Relaxed crystal structures

MgZrAs2Se6 (P-31m), relaxed in r2SCAN+rVV10:
{"group": "P-31m", "cell": {"a": 6.559, "c": 6.255}, "sites": [["Mg", "1a", 0, 0, 0], ["Zr", "1b", 0, 0, 0.5], ["As", "2c", "1/3", "2/3", 0], ["Se", "6k", 0.3373, 0, 0.2535]]}

MgZrAs2Se6 (R3), relaxed in r2SCAN+rVV10:
{"group": "R3", "cell": {"a": 6.635, "c": 19.707}, "sites": [["Mg", "3a", 0, 0, 0.3333], ["Zr", "3a", 0, 0, 0.6563], ["As", "3a", 0, 0, 0.1191], ["As", "3a", 0, 0, 0.8692], ["Se", "9b", 0.349, 0.0103, 0.0755], ["Se", "9b", 0.6549, -0.0067, 0.9157]]}

MgZrAs2Se6 (P-3m1), relaxed in r2SCAN+rVV10:
{"group": "P-3m1", "cell": {"a": 3.804, "c": 18.944}, "sites": [["Mg", "1a", 0, 0, 0], ["Zr", "1b", 0, 0, 0.5], ["As", "2d", "2/3", "1/3", 0.1776], ["Se", "2d", "1/3", "2/3", 0.0828], ["Se", "2c", 0, 0, 0.2519], ["Se", "2d", "1/3", "2/3", 0.4175]]}

MgZrAs2Se6 (Pmc21), relaxed in r2SCAN+rVV10:
{"group": "Pmc2_1", "cell": {"a": 3.774, "b": 13.996, "c": 9.706}, "sites": [["Zr", "2a", 0, 0.7868, 0.163], ["Mg", "2b", 0.5, 0.7143, 0.8765], ["As", "2b", 0.5, 0.8765, 0.4801], ["As", "2a", 0, 0.6144, 0.5895], ["Se", "2b", 0.5, 0.8772, 1.0277], ["Se", "2b", 0.5, 0.7251, 0.3563], ["Se", "2a", 0, 0.9483, 0.3402], ["Se", "2a", 0, 0.6323, 0.0339], ["Se", "2a", 0, 0.7728, 0.6865], ["Se", "2b", 0.5, 0.5493, 0.7315]]}

MgZrAs2Se6 (P-3m1), relaxed in r2SCAN+rVV10:
{"group": "P-3m1", "cell": {"a": 3.794, "c": 149.592}, "sites": [["Se", "1a", 0, 0, 0], ["Mg", "2d", "1/3", "2/3", 0.0106], ["Se", "2d", "2/3", "1/3", 0.0212], ["Mg", "2c", 0, 0, 0.0319], ["Se", "2d", "1/3", "2/3", 0.0425], ["Mg", "2d", "2/3", "1/3", 0.0531], ["Se", "2c", 0, 0, 0.0637], ["Mg", "2d", "1/3", "2/3", 0.0743], ["Se", "2d", "2/3", "1/3", 0.0849], ["As", "2c", 0, 0, 0.0969], ["Se", "2d", "1/3", "2/3", 0.1063], ["Se", "2d", "2/3", "1/3", 0.1266], ["Zr", "2c", 0, 0, 0.1371], ["Se", "2d", "1/3", "2/3", 0.1476], ["Se", "2d", "2/3", "1/3", 0.1679], ["Zr", "2c", 0, 0, 0.1784], ["Se", "2d", "1/3", "2/3", 0.1889], ["Se", "2d", "2/3", "1/3", 0.2092], ["Zr", "2c", 0, 0, 0.2197], ["Se", "2d", "1/3", "2/3", 0.2302], ["Se", "2d", "2/3", "1/3", 0.2506], ["Zr", "2c", 0, 0, 0.261], ["Se", "2d", "1/3", "2/3", 0.2715], ["Se", "2d", "2/3", "1/3", 0.292], ["As", "2d", "1/3", "2/3", 0.3016], ["Se", "2c", 0, 0, 0.3133], ["As", "2d", "2/3", "1/3", 0.325], ["Se", "2d", "1/3", "2/3", 0.3347], ["Se", "2c", 0, 0, 0.3542], ["As", "2d", "2/3", "1/3", 0.3639], ["Se", "2d", "1/3", "2/3", 0.3755], ["As", "2c", 0, 0, 0.3872], ["Se", "2d", "2/3", "1/3", 0.3969], ["Se", "2d", "1/3", "2/3", 0.4164], ["As", "2c", 0, 0, 0.4261], ["Se", "2d", "2/3", "1/3", 0.4378], ["As", "2d", "1/3", "2/3", 0.4494], ["Se", "2c", 0, 0, 0.4591], ["Se", "2d", "2/3", "1/3", 0.4787], ["As", "2d", "1/3", "2/3", 0.4883], ["Se", "1b", 0, 0, 0.5]]}

MgZrAs2Se6 (P1), relaxed in r2SCAN+rVV10:
{"group": "P1", "cell": {"a": 6.887, "b": 6.981, "c": 6.738, "alpha": 100.66, "beta": 97.5, "gamma": 122.99}, "sites": [["Mg", "1a", 0.3333, 0.6667, 0], ["Zr", "1a", 0.6058, 0.3591, -0.0072], ["As", "1a", 0.4782, 0.4805, 0.4814], ["As", "1a", 0.1313, 0.8012, 0.4978], ["Se", "1a", 0.3583, 0.1145, 0.2234], ["Se", "1a", 0.0329, 0.4509, 0.2163], ["Se", "1a", 0.7205, 0.7582, 0.2399], ["Se", "1a", 0.5054, 0.9255, 0.7488], ["Se", "1a", 0.8542, 0.5962, 0.7147], ["Se", "1a", 0.2282, 0.2719, 0.732]]}

MgSc2ZrSe6 (C2), no spin, relaxed in r2SCAN+rVV10:
{"group": "C2", "cell": {"a": 6.644, "b": 11.572, "c": 6.591, "beta": 109.26}, "sites": [["Mg", "2a", 0, 0, 0], ["Sc", "2b", 0, 0.1659, 0.5], ["Sc", "2b", 0, 0.8275, 0.5], ["Zr", "2a", 0, 0.6606, 0], ["Se", "4c", 0.2398, 0.0001, 0.7512], ["Se", "4c", 0.2434, 0.8257, 0.2503], ["Se", "4c", 0.2461, 0.6669, 0.7507]]}

MgZrAs2Se6 (R3), relaxed in r2SCAN+rVV10:
{"group": "R3", "cell": {"a": 6.654, "c": 18.936}, "sites": [["Zr", "3a", 0, 0, 0], ["Mg", "3a", 0, 0, 0.5028], ["As", "3a", 0, 0, 0.3011], ["As", "3a", 0, 0, 0.7956], ["Se", "9b", 0.0153, 0.3462, 0.0771], ["Se", "9b", 0.6453, 0.9872, 0.5778]]}

MgZrAs2Se6 (P21/c), relaxed in r2SCAN+rVV10:
{"group": "P2_1/c", "cell": {"a": 7.572, "b": 13.677, "c": 9.819, "beta": 89.84}, "sites": [["Zr", "4e", 0.1382, 0.039, 0.1414], ["Mg", "4e", 0.6265, 0.0325, 0.1514], ["As", "4e", 0.3762, 0.1342, 0.4384], ["As", "4e", 0.8717, 0.1288, 0.4459], ["Se", "4e", 0.38, 0.1241, 1.0066], ["Se", "4e", 0.8815, 0.1207, 0.9994], ["Se", "4e", 0.3725, 0.9709, 0.3376], ["Se", "4e", 0.8798, 0.9725, 0.3337], ["Se", "4e", 0.1235, 0.2046, 0.3053], ["Se", "4e", 0.6278, 0.1985, 0.3009]]}

MgZrAs2Se6 (R-3m), relaxed in r2SCAN+rVV10:
{"group": "R-3m", "cell": {"a": 3.804, "c": 56.218}, "sites": [["Mg", "3a", 0, 0, 0], ["Zr", "3b", 0, 0, 0.5], ["As", "6c", 0, 0, 0.3932], ["Se", "6c", 0, 0, 0.6946], ["Se", "6c", 0, 0, 0.0849], ["Se", "6c", 0, 0, 0.8055]]}

MgZrAs2Se6 (Pm), relaxed in r2SCAN+rVV10:
{"group": "Pm", "cell": {"a": 6.7, "b": 3.771, "c": 9.816, "beta": 102.65}, "sites": [["Zr", "1a", 0.053, 0, 0.16], ["Mg", "1b", 0.7769, 0.5, 0.8075], ["As", "1b", 0.5736, 0.5, 0.1878], ["As", "1a", 0.2474, 0, 0.7641], ["Se", "1a", 0.6882, 0, -0.0061], ["Se", "1b", 0.1793, 0.5, 0.0048], ["Se", "1a", 0.4502, 0, 0.3265], ["Se", "1b", 0.9421, 0.5, 0.3262], ["Se", "1a", 0.8951, 0, 0.6537], ["Se", "1b", 0.384, 0.5, 0.639]]}

MgZrAs2Se6 (Pc), relaxed in r2SCAN+rVV10:
{"group": "Pc", "cell": {"a": 9.847, "b": 7.66, "c": 6.57, "beta": 103.07}, "sites": [["Zr", "2a", 0.16, 0.8791, 0.053], ["Mg", "2a", 0.796, 0.3805, 0.2501], ["As", "2a", 0.1633, 0.3841, 0.0695], ["As", "2a", 0.7598, 0.8774, 0.2466], ["Se", "2a", -0.0061, 0.8715, 0.6624], ["Se", "2a", -0.0134, 0.374, 0.6407], ["Se", "2a", 0.3132, 0.8722, 0.4397], ["Se", "2a", 0.3131, 0.3789, 0.4317], ["Se", "2a", 0.6326, 0.8758, 0.8751], ["Se", "2a", 0.643, 0.365, 0.8594]]}

MgZrAs2Se6 (C2/m), relaxed in r2SCAN+rVV10:
{"group": "C2/m", "cell": {"a": 13.274, "b": 7.564, "c": 9.766, "beta": 103.4}, "sites": [["Zr", "4i", 0.94, 0, 0.1729], ["Mg", "4i", 0.4456, 0, 0.1775], ["As", "8j", 0.2047, 0.2568, 0.2047], ["Se", "4g", 0, 0.247, 0], ["Se", "4i", 0.7511, 0, 0.0097], ["Se", "4i", 0.1356, 0, 0.3381], ["Se", "4i", 0.6428, 0, 0.3403], ["Se", "8j", 0.8884, 0.2486, 0.3354]]}

MgZrAs2Se6 (P-1), relaxed in r2SCAN+rVV10:
{"group": "P-1", "cell": {"a": 9.83, "b": 7.669, "c": 6.564, "alpha": 91.16, "beta": 102.72, "gamma": 90.22}, "sites": [["Zr", "2i", 0.1678, 0.1277, 0.1458], ["Mg", "2i", 0.182, 0.3706, 0.6498], ["As", "2i", 0.1986, 0.6094, 0.1686], ["As", "2i", 0.2138, 0.869, 0.6597], ["Se", "2i", 0.0038, 0.1189, 0.7594], ["Se", "2i", 0.0131, 0.3822, 0.2605], ["Se", "2i", 0.3344, 0.1097, 0.5325], ["Se", "2i", 0.3442, 0.6235, 0.5303], ["Se", "2i", 0.3334, 0.3743, 0.0476], ["Se", "2i", 0.3386, 0.8797, 0.0259]]}

MgZrAs2Se6 (P21/c), relaxed in r2SCAN+rVV10:
{"group": "P2_1/c", "cell": {"a": 19.708, "b": 7.66, "c": 6.571, "beta": 102.94}, "sites": [["Zr", "4e", 0.8433, 0.6288, 0.1559], ["Mg", "4e", 0.6609, 0.1299, 0.3536], ["As", "4e", 0.8449, 0.134, 0.172], ["As", "4e", 0.6432, 0.6275, 0.35], ["Se", "4e", 0.7605, 0.6219, 0.7658], ["Se", "4e", 0.757, 0.1244, 0.744], ["Se", "4e", 0.9201, 0.6228, 0.5421], ["Se", "4e", 0.9197, 0.1287, 0.5338], ["Se", "4e", 0.5794, 0.6264, 0.9795], ["Se", "4e", 0.5853, 0.1152, 0.9637]]}

MgZrAs2Se6 (P-1), relaxed in r2SCAN+rVV10:
{"group": "P-1", "cell": {"a": 6.581, "b": 7.692, "c": 19.743, "alpha": 79.04, "beta": 83.4, "gamma": 89.22}, "sites": [["Mg", "2i", 0.0066, 0.0347, 0.1706], ["Mg", "2i", 0.2553, 0.3673, 0.0013], ["Zr", "2i", 0.2499, 0.3754, 0.5001], ["Zr", "2i", 0.2503, 0.8755, 0.4997], ["As", "2i", 0.0147, 0.529, 0.192], ["As", "2i", 0.2242, 0.8325, 0.0114], ["As", "2i", 0.4756, 0.2432, 0.1809], ["As", "2i", 0.4799, 0.2402, 0.8072], ["Se", "2i", 0.0574, 0.0863, 0.5812], ["Se", "2i", 0.0567, 0.5877, 0.5803], ["Se", "2i", 0.1078, 0.1731, 0.9166], ["Se", "2i", 0.1162, 0.6737, 0.9243], ["Se", "2i", 0.1428, 0.2367, 0.2554], ["Se", "2i", 0.1688, 0.7312, 0.2557], ["Se", "2i", 0.3172, 0.4901, 0.7345], ["Se", "2i", 0.3656, 0.0102, 0.7465], ["Se", "2i", 0.3751, 0.084, 0.0936], ["Se", "2i", 0.3878, 0.5807, 0.0798], ["Se", "2i", 0.4429, 0.6632, 0.4195], ["Se", "2i", 0.4431, 0.1637, 0.4192]]}
